Relaxed structures from a DFT study of Sb on Si's site at the 90° Shockley partial in Si (Fd-3m)

They can include metastable forms and reference structures, such as a clean host or a free molecule. Learned potentials proposed many of the starting structures, and made any amorphous part.

The defect in the dipole's cell (SbSi575, charge -1), relaxed in r2SCAN:
576
Lattice="18.8433 -18.9121 -0.0004 21.0148 18.9121 -0.0003 0 0 15.3992" pbc="T T T"
Si 16.462 -12.992 0.039
Si 23.088 -12.988 0.041
Si 18.676 -12.203 0.033
Si 25.26 -12.153 0.035
Si 11.939 -9.828 0.028
Si 7.474 -6.651 0.048
Si 9.706 -5.786 0.044
Si 30.715 5.976 0.037
Si 32.984 6.691 0.043
Si 26.252 9.061 0.001
Si 21.786 9.852 -0.001
Si 28.489 9.863 0.03
Si 15.17 12.173 0.034
Si 21.755 12.212 0.037
Si 17.346 12.999 0.04
Si 23.971 13 0.046
Si 21.016 -16.15 0.093
Si 16.569 -15.352 0.078
Si 9.697 -3.37 0.065
Si 31.786 -2.869 0.118
Si 5.07 -2.745 0.104
Si 35.376 2.747 0.094
Si 8.651 2.9 0.126
Sb 30.705 3.348 0.069
Si 4.347 3.571 0.096
Si 17.252 15.349 0.09
Si 23.875 15.36 0.087
Si 19.427 16.161 0.092
Si 37.967 -0.391 0.167
Si 2.492 0.405 0.181
Si 35.712 0.394 0.225
Si 4.747 -0.389 0.253
Si 31.32 -0.584 0.493
Si 9.095 0.622 0.529
Si 11.362 0.63 1.424
Si 29.066 -0.587 1.492
Si 15.741 -0.395 1.693
Si 24.652 0.399 1.727
Si 26.437 -3.576 1.819
Si 13.149 -3.472 1.822
Si 19.895 -3.542 1.833
Si 28.652 -2.879 1.801
Si 15.448 -2.741 1.82
Si 22.129 -2.737 1.827
Si 22.394 -0.387 1.776
Si 17.999 0.395 1.761
Si 18.28 2.744 1.821
Si 24.933 2.748 1.844
Si 11.778 2.912 1.784
Si 13.992 3.598 1.804
Si 20.515 3.551 1.836
Si 14.055 5.936 1.845
Si 15.297 -9.839 1.926
Si 21.95 -9.841 1.917
Si 28.523 -9.793 1.868
Si 17.528 -9.055 1.915
Si 24.145 -9.032 1.908
Si 30.739 -6.78 1.866
Si 17.559 -6.692 1.875
Si 24.167 -6.688 1.871
Si 13.086 -5.852 1.877
Si 19.79 -5.901 1.869
Si 26.373 -5.916 1.852
Si 27.219 3.488 1.875
Si 20.628 5.909 1.872
Si 27.325 5.868 1.886
Si 16.26 6.705 1.868
Si 22.859 6.702 1.883
Si 9.69 6.803 1.861
Si 16.283 9.049 1.908
Si 22.897 9.065 1.92
Si 11.907 9.815 1.868
Si 25.128 9.85 1.931
Si 18.479 9.854 1.919
Si 17.707 -16.144 2.013
Si 19.901 -15.348 2.01
Si 13.099 -13.013 1.982
Si 19.792 -12.993 1.964
Si 15.326 -12.209 1.959
Si 21.988 -12.196 1.959
Si 10.815 -9.021 1.959
Si 10.828 -6.617 1.958
Si 32.918 -5.972 1.964
Si 6.318 -5.883 1.98
Si 32.861 -3.641 2.032
Si 6.247 -3.511 2.016
Si 35.001 -2.769 2.026
Si 8.469 -2.647 2.026
Si 5.444 2.772 2.032
Si 34.235 3.529 2.023
Si 7.572 3.665 2.038
Si 7.512 5.996 1.967
Si 29.577 6.656 1.987
Si 29.604 9.055 1.964
Si 18.444 12.208 1.961
Si 25.107 12.22 1.966
Si 20.642 13.004 1.968
Si 20.54 15.359 2.011
Si 22.737 16.153 2.019
Si 1.423 -0.398 2.099
Si 39.031 0.409 2.092
Si 34.657 -0.424 2.171
Si 5.813 0.425 2.202
Si 32.074 2.587 2.189
Si 8.091 -0.309 2.388
Si 32.372 0.251 2.381
Si 12.375 -0.304 3.42
Si 28.018 0.307 3.465
Si 25.729 -0.393 3.633
Si 14.666 0.406 3.594
Si 29.649 -3.741 3.747
Si 25.42 -2.737 3.736
Si 12.025 -2.645 3.739
Si 19.071 -0.399 3.694
Si 21.32 0.409 3.705
Si 14.997 2.749 3.721
Si 17.217 3.539 3.749
Si 10.777 3.761 3.734
Si 18.641 -9.842 3.845
Si 25.228 -9.821 3.838
Si 14.17 -9.049 3.846
Si 20.855 -9.047 3.837
Si 27.424 -9.045 3.795
Si 14.197 -6.668 3.806
Si 20.885 -6.689 3.798
Si 27.426 -6.726 3.78
Si 29.644 -6.046 3.78
Si 16.451 -5.902 3.794
Si 23.098 -5.885 3.791
Si 16.549 -3.54 3.751
Si 23.2 -3.529 3.755
Si 18.809 -2.751 3.753
Si 28.384 2.646 3.761
Si 21.59 2.758 3.764
Si 23.846 3.549 3.773
Si 17.324 5.896 3.789
Si 23.963 5.911 3.804
Si 10.782 6.066 3.774
Si 13.001 6.744 3.774
Si 19.538 6.7 3.801
Si 26.217 6.678 3.819
Si 13.004 9.064 3.795
Si 19.572 9.058 3.839
Si 15.201 9.838 3.836
Si 21.786 9.852 3.849
Si 21.015 -16.15 3.944
Si 16.578 -15.349 3.936
Si 16.463 -12.99 3.891
Si 23.088 -12.989 3.89
Si 18.677 -12.201 3.883
Si 25.259 -12.155 3.885
Si 11.931 -9.849 3.88
Si 7.474 -6.647 3.901
Si 9.706 -5.785 3.895
Si 9.697 -3.37 3.915
Si 30.718 3.373 3.949
Si 4.347 3.57 3.945
Si 30.722 5.791 3.898
Si 32.952 6.664 3.9
Si 26.251 9.059 3.853
Si 28.488 9.869 3.889
Si 15.17 12.173 3.883
Si 21.755 12.212 3.888
Si 17.346 13 3.892
Si 23.97 13 3.896
Si 17.25 15.351 3.945
Si 23.875 15.36 3.937
Si 19.426 16.162 3.944
Si 31.78 -2.888 3.975
Si 5.07 -2.746 3.954
Si 37.962 -0.392 4.022
Si 2.492 0.405 4.031
Si 35.388 2.754 3.962
Si 8.651 2.9 3.975
Si 4.747 -0.389 4.102
Si 35.707 0.397 4.081
Si 31.313 -0.613 4.358
Si 9.095 0.622 4.378
Si 29.054 -0.603 5.324
Si 11.362 0.63 5.273
Si 15.739 -0.397 5.544
Si 28.645 -2.889 5.648
Si 22.399 -0.381 5.624
Si 17.998 0.395 5.612
Si 24.655 0.404 5.576
Si 11.777 2.912 5.633
Si 28.523 -9.793 5.718
Si 30.739 -6.781 5.716
Si 17.559 -6.692 5.724
Si 24.165 -6.691 5.72
Si 13.084 -5.856 5.726
Si 19.792 -5.899 5.718
Si 26.37 -5.92 5.702
Si 26.433 -3.582 5.668
Si 13.148 -3.475 5.673
Si 19.898 -3.54 5.682
Si 15.446 -2.742 5.67
Si 22.133 -2.733 5.676
Si 18.278 2.744 5.673
Si 24.961 2.747 5.685
Si 27.264 3.479 5.689
Si 13.991 3.598 5.654
Si 20.51 3.551 5.69
Si 14.054 5.937 5.695
Si 20.628 5.909 5.723
Si 27.334 5.859 5.735
Si 16.259 6.705 5.717
Si 22.861 6.702 5.733
Si 9.69 6.803 5.711
Si 11.907 9.815 5.718
Si 13.096 -13.022 5.827
Si 19.793 -12.992 5.814
Si 15.322 -12.211 5.809
Si 21.988 -12.196 5.809
Si 15.296 -9.84 5.775
Si 21.95 -9.842 5.767
Si 17.527 -9.055 5.764
Si 10.813 -9.027 5.806
Si 24.145 -9.034 5.758
Si 10.827 -6.622 5.807
Si 32.92 -5.979 5.815
Si 6.318 -5.881 5.831
Si 7.512 5.996 5.816
Si 29.592 6.626 5.809
Si 16.282 9.049 5.757
Si 29.608 9.032 5.806
Si 22.897 9.065 5.77
Si 25.128 9.849 5.782
Si 18.479 9.854 5.768
Si 18.444 12.207 5.811
Si 25.107 12.22 5.816
Si 20.641 13.004 5.818
Si 17.711 -16.143 5.867
Si 19.905 -15.348 5.862
Si 32.862 -3.65 5.885
Si 6.247 -3.51 5.867
Si 34.992 -2.757 5.875
Si 8.468 -2.647 5.876
Si 1.424 -0.398 5.949
Si 39.034 0.41 5.941
Si 31.965 2.648 5.886
Si 5.446 2.772 5.881
Si 34.184 3.519 5.86
Si 7.573 3.665 5.888
Si 20.539 15.36 5.861
Si 22.737 16.153 5.869
Si 34.631 -0.408 6.024
Si 5.814 0.425 6.051
Si 8.092 -0.308 6.237
Si 32.345 0.307 6.211
Si 12.373 -0.304 7.269
Si 28.029 0.306 7.315
Si 14.664 0.406 7.443
Si 19.074 -0.401 7.545
Si 25.74 -0.389 7.476
Si 27.426 -9.044 7.645
Si 20.885 -6.688 7.648
Si 27.427 -6.724 7.63
Si 29.646 -6.042 7.63
Si 16.451 -5.904 7.644
Si 23.099 -5.883 7.64
Si 29.652 -3.737 7.596
Si 16.549 -3.541 7.601
Si 23.202 -3.526 7.604
Si 18.809 -2.751 7.603
Si 25.424 -2.735 7.585
Si 12.025 -2.646 7.589
Si 21.325 0.409 7.552
Si 28.388 2.648 7.605
Si 14.993 2.75 7.572
Si 21.603 2.76 7.608
Si 17.213 3.541 7.598
Si 23.863 3.548 7.614
Si 10.776 3.761 7.584
Si 17.323 5.897 7.638
Si 10.782 6.066 7.624
Si 13.001 6.743 7.624
Si 13.004 9.064 7.645
Si 16.462 -12.991 7.739
Si 23.089 -12.989 7.74
Si 18.676 -12.201 7.733
Si 25.26 -12.154 7.735
Si 11.929 -9.854 7.728
Si 18.641 -9.842 7.694
Si 25.229 -9.82 7.688
Si 14.168 -9.051 7.695
Si 20.855 -9.046 7.686
Si 7.475 -6.655 7.748
Si 14.198 -6.67 7.655
Si 9.706 -5.787 7.743
Si 30.718 5.789 7.741
Si 23.968 5.91 7.653
Si 19.537 6.7 7.651
Si 26.223 6.676 7.664
Si 32.948 6.66 7.744
Si 19.571 9.058 7.689
Si 26.254 9.056 7.701
Si 15.202 9.836 7.687
Si 21.785 9.853 7.698
Si 28.493 9.858 7.73
Si 15.171 12.169 7.734
Si 21.755 12.213 7.737
Si 17.344 13.003 7.74
Si 23.97 13 7.745
Si 21.021 -16.149 7.793
Si 16.564 -15.35 7.779
Si 9.697 -3.371 7.765
Si 31.782 -2.879 7.819
Si 5.07 -2.744 7.803
Si 35.368 2.756 7.794
Si 8.651 2.9 7.826
Si 30.723 3.372 7.762
Si 4.351 3.571 7.795
Si 17.247 15.356 7.791
Si 23.875 15.36 7.786
Si 19.424 16.163 7.792
Si 37.96 -0.39 7.867
Si 2.495 0.406 7.88
Si 35.705 0.402 7.925
Si 4.748 -0.388 7.952
Si 31.329 -0.599 8.203
Si 9.095 0.622 8.228
Si 11.361 0.63 9.123
Si 29.071 -0.598 9.174
Si 15.739 -0.395 9.393
Si 24.664 0.403 9.42
Si 26.437 -3.577 9.517
Si 13.148 -3.474 9.521
Si 19.898 -3.541 9.531
Si 28.651 -2.885 9.499
Si 15.447 -2.741 9.519
Si 22.132 -2.734 9.526
Si 22.402 -0.385 9.472
Si 17.997 0.395 9.46
Si 18.277 2.744 9.519
Si 24.966 2.749 9.531
Si 11.777 2.912 9.484
Si 27.267 3.48 9.534
Si 13.99 3.598 9.505
Si 20.512 3.551 9.531
Si 14.054 5.937 9.545
Si 15.296 -9.841 9.623
Si 21.951 -9.841 9.616
Si 28.524 -9.793 9.567
Si 17.527 -9.055 9.614
Si 24.146 -9.032 9.608
Si 30.739 -6.78 9.565
Si 17.559 -6.693 9.574
Si 24.167 -6.688 9.57
Si 13.085 -5.854 9.575
Si 19.791 -5.9 9.568
Si 26.372 -5.916 9.551
Si 20.628 5.909 9.57
Si 27.336 5.859 9.585
Si 16.26 6.705 9.568
Si 22.86 6.702 9.579
Si 9.69 6.803 9.561
Si 16.282 9.049 9.608
Si 22.897 9.065 9.618
Si 11.907 9.815 9.568
Si 25.128 9.849 9.628
Si 18.479 9.855 9.617
Si 17.712 -16.142 9.706
Si 19.905 -15.347 9.707
Si 13.097 -13.022 9.67
Si 19.794 -12.992 9.663
Si 15.322 -12.211 9.657
Si 21.989 -12.195 9.658
Si 10.814 -9.025 9.653
Si 10.827 -6.621 9.656
Si 32.92 -5.977 9.663
Si 6.318 -5.881 9.675
Si 32.862 -3.648 9.729
Si 6.247 -3.51 9.714
Si 34.993 -2.756 9.725
Si 8.469 -2.647 9.725
Si 31.966 2.647 9.703
Si 5.446 2.772 9.732
Si 34.185 3.519 9.705
Si 7.573 3.665 9.738
Si 7.512 5.996 9.666
Si 29.595 6.627 9.653
Si 29.61 9.033 9.654
Si 18.444 12.208 9.658
Si 25.107 12.22 9.664
Si 20.642 13.005 9.667
Si 20.54 15.36 9.709
Si 22.737 16.153 9.717
Si 1.425 -0.397 9.796
Si 39.035 0.411 9.786
Si 34.64 -0.406 9.871
Si 5.814 0.425 9.902
Si 8.092 -0.309 10.087
Si 32.358 0.313 10.062
Si 12.374 -0.304 11.119
Si 28.035 0.302 11.161
Si 25.74 -0.393 11.325
Si 14.666 0.406 11.293
Si 29.65 -3.74 11.446
Si 25.423 -2.737 11.435
Si 12.025 -2.645 11.438
Si 19.072 -0.399 11.391
Si 21.322 0.409 11.398
Si 28.389 2.645 11.449
Si 14.996 2.75 11.421
Si 17.217 3.54 11.448
Si 23.848 3.549 11.449
Si 10.776 3.761 11.435
Si 18.642 -9.841 11.543
Si 25.228 -9.821 11.537
Si 14.17 -9.049 11.544
Si 20.856 -9.047 11.536
Si 27.425 -9.044 11.495
Si 14.198 -6.668 11.505
Si 20.885 -6.689 11.497
Si 27.426 -6.725 11.479
Si 29.645 -6.045 11.48
Si 16.452 -5.902 11.493
Si 23.099 -5.884 11.49
Si 16.55 -3.54 11.45
Si 23.201 -3.528 11.454
Si 18.809 -2.751 11.451
Si 21.591 2.759 11.453
Si 17.324 5.896 11.488
Si 23.964 5.912 11.499
Si 10.782 6.066 11.474
Si 13.001 6.745 11.474
Si 19.538 6.7 11.5
Si 26.218 6.679 11.508
Si 13.004 9.065 11.495
Si 19.572 9.058 11.538
Si 26.252 9.06 11.549
Si 15.201 9.838 11.537
Si 21.786 9.853 11.548
Si 21.016 -16.15 11.642
Si 16.579 -15.348 11.622
Si 16.465 -12.989 11.586
Si 23.088 -12.989 11.59
Si 18.678 -12.201 11.582
Si 25.26 -12.154 11.585
Si 11.932 -9.848 11.575
Si 7.474 -6.647 11.594
Si 9.706 -5.785 11.592
Si 9.697 -3.37 11.614
Si 35.389 2.756 11.628
Si 30.723 3.375 11.574
Si 4.347 3.571 11.645
Si 30.724 5.792 11.586
Si 32.953 6.664 11.588
Si 28.489 9.87 11.57
Si 15.171 12.172 11.584
Si 21.755 12.213 11.586
Si 17.346 13.001 11.589
Si 23.971 13 11.595
Si 17.251 15.352 11.637
Si 23.875 15.36 11.636
Si 19.427 16.162 11.641
Si 31.781 -2.886 11.665
Si 5.071 -2.746 11.652
Si 37.968 -0.391 11.715
Si 2.493 0.405 11.729
Si 8.651 2.9 11.676
Si 4.747 -0.389 11.801
Si 35.717 0.401 11.771
Si 31.326 -0.607 12.037
Si 9.095 0.622 12.078
Si 29.068 -0.603 13.026
Si 11.361 0.63 12.973
Si 15.74 -0.396 13.243
Si 28.648 -2.888 13.349
Si 22.396 -0.382 13.319
Si 18 0.395 13.31
Si 24.653 0.4 13.266
Si 11.778 2.912 13.333
Si 27.221 3.489 13.344
Si 28.524 -9.792 13.418
Si 30.739 -6.778 13.416
Si 17.56 -6.691 13.423
Si 24.165 -6.691 13.42
Si 13.085 -5.853 13.425
Si 19.792 -5.899 13.417
Si 26.371 -5.92 13.401
Si 26.434 -3.581 13.367
Si 13.149 -3.473 13.371
Si 19.897 -3.54 13.38
Si 15.447 -2.741 13.369
Si 22.131 -2.734 13.374
Si 32.07 2.585 13.414
Si 18.281 2.744 13.37
Si 24.932 2.746 13.371
Si 13.992 3.598 13.354
Si 20.514 3.551 13.384
Si 14.054 5.937 13.394
Si 20.628 5.909 13.421
Si 27.324 5.868 13.433
Si 16.26 6.705 13.418
Si 22.86 6.702 13.429
Si 9.69 6.804 13.411
Si 11.907 9.817 13.419
Si 13.101 -13.013 13.515
Si 19.792 -12.993 13.513
Si 15.329 -12.208 13.507
Si 21.988 -12.196 13.508
Si 15.299 -9.837 13.472
Si 21.949 -9.842 13.466
Si 17.529 -9.054 13.463
Si 10.816 -9.021 13.5
Si 24.145 -9.034 13.458
Si 10.828 -6.617 13.505
Si 32.919 -5.973 13.514
Si 6.319 -5.882 13.527
Si 34.233 3.53 13.543
Si 7.512 5.997 13.516
Si 29.576 6.658 13.471
Si 16.283 9.049 13.457
Si 22.897 9.065 13.468
Si 29.603 9.057 13.496
Si 18.48 9.854 13.467
Si 25.128 9.85 13.479
Si 18.444 12.207 13.508
Si 25.107 12.221 13.515
Si 20.642 13.004 13.517
Si 17.707 -16.143 13.56
Si 19.902 -15.349 13.559
Si 32.863 -3.642 13.58
Si 6.247 -3.51 13.565
Si 35.001 -2.765 13.572
Si 8.468 -2.647 13.575
Si 1.425 -0.398 13.647
Si 39.035 0.41 13.637
Si 5.444 2.772 13.581
Si 7.572 3.665 13.588
Si 20.54 15.359 13.559
Si 22.738 16.153 13.568
Si 34.66 -0.418 13.713
Si 5.812 0.425 13.752
Si 8.091 -0.308 13.937
Si 32.38 0.273 13.894
Si 12.374 -0.303 14.968
Si 27.99 0.248 15.016
Si 14.666 0.406 15.143
Si 19.074 -0.4 15.243
Si 25.706 -0.41 15.177
Si 27.426 -9.041 15.345
Si 20.882 -6.692 15.348
Si 27.428 -6.721 15.33
Si 29.647 -6.038 15.331
Si 16.454 -5.9 15.343
Si 23.095 -5.889 15.34
Si 29.655 -3.731 15.298
Si 16.551 -3.538 15.3
Si 23.191 -3.535 15.304
Si 18.81 -2.75 15.302
Si 25.411 -2.752 15.285
Si 12.025 -2.646 15.288
Si 21.326 0.409 15.251
Si 28.153 2.585 15.302
Si 14.997 2.75 15.271
Si 21.598 2.76 15.307
Si 17.218 3.54 15.297
Si 23.855 3.55 15.312
Si 10.776 3.761 15.284
Si 17.324 5.896 15.338
Si 10.782 6.066 15.324
Si 13.001 6.743 15.324
Si 13.004 9.064 15.344
Si 18.64 -9.843 15.394
Si 25.23 -9.819 15.387
Si 14.179 -9.039 15.394
Si 20.853 -9.049 15.386
Si 14.202 -6.661 15.355
Si 23.962 5.911 15.352
Si 19.538 6.7 15.35
Si 26.216 6.681 15.363
Si 19.572 9.058 15.388
Si 15.201 9.839 15.387
